Relaxed crystal structures

Dy3RuGa3 (C2/m), relaxed in r2SCAN:
{"group": "C2/m", "cell": {"a": 10.715, "b": 4.246, "c": 14.22, "beta": 110.17}, "sites": [["Dy", "4i", 0.0332, 0, 0.3817], ["Dy", "4i", 0.105, 0, 0.9245], ["Dy", "4i", 0.2432, 0, 0.2341], ["Ru", "4i", 0.261, 0, 0.5944], ["Ga", "4i", 0.3626, 0, 0.4563], ["Ga", "4i", 0.3903, 0, 0.9237], ["Ga", "4i", 0.4614, 0, 0.7668]]}

Ti5Ga2 (P21/m), relaxed in PBEsol:
{"group": "P2_1/m", "cell": {"a": 7.262, "b": 4.567, "c": 7.776, "beta": 121.1}, "sites": [["Ga", "2e", 0.6921, 0.25, 0.7351], ["Ga", "2e", 0.8322, 0.25, 0.1727], ["Ti", "2e", 0.993, 0.25, 0.6021], ["Ti", "2e", 0.1443, 0.25, 0.0187], ["Ti", "2e", 0.2608, 0.25, 0.4276], ["Ti", "2e", 0.4168, 0.25, 0.8721], ["Ti", "2e", 0.5634, 0.25, 0.3239]]}

Ti5Ga2 (Imma), relaxed in PBEsol:
{"group": "Imma", "cell": {"a": 4.525, "b": 5.448, "c": 17.872}, "sites": [["Ti", "4a", 0, 0, 0], ["Ti", "4e", 0, 0.25, 0.5728], ["Ti", "4e", 0, 0.25, 0.1436], ["Ti", "8h", 0, -0.0003, 0.7077], ["Ga", "4e", 0, 0.25, 0.4308], ["Ga", "4e", 0, 0.25, 0.847]]}

HfTa2Ga4 (I4/mmm), relaxed in r2SCAN:
{"group": "I4/mmm", "cell": {"a": 6.538, "c": 5.485}, "sites": [["Hf", "2a", 0, 0, 0], ["Ta", "4d", 0, 0.5, 0.25], ["Ga", "8h", 0.3039, 0.3039, 0]]}

HfTiWGa4 (I-4m2), relaxed in r2SCAN:
{"group": "I-4m2", "cell": {"a": 6.48, "c": 5.327}, "sites": [["Hf", "2a", 0, 0, 0], ["Ti", "2c", 0, 0.5, 0.25], ["W", "2d", 0, 0.5, 0.75], ["Ga", "8g", 0.3042, 0.3042, 0]]}
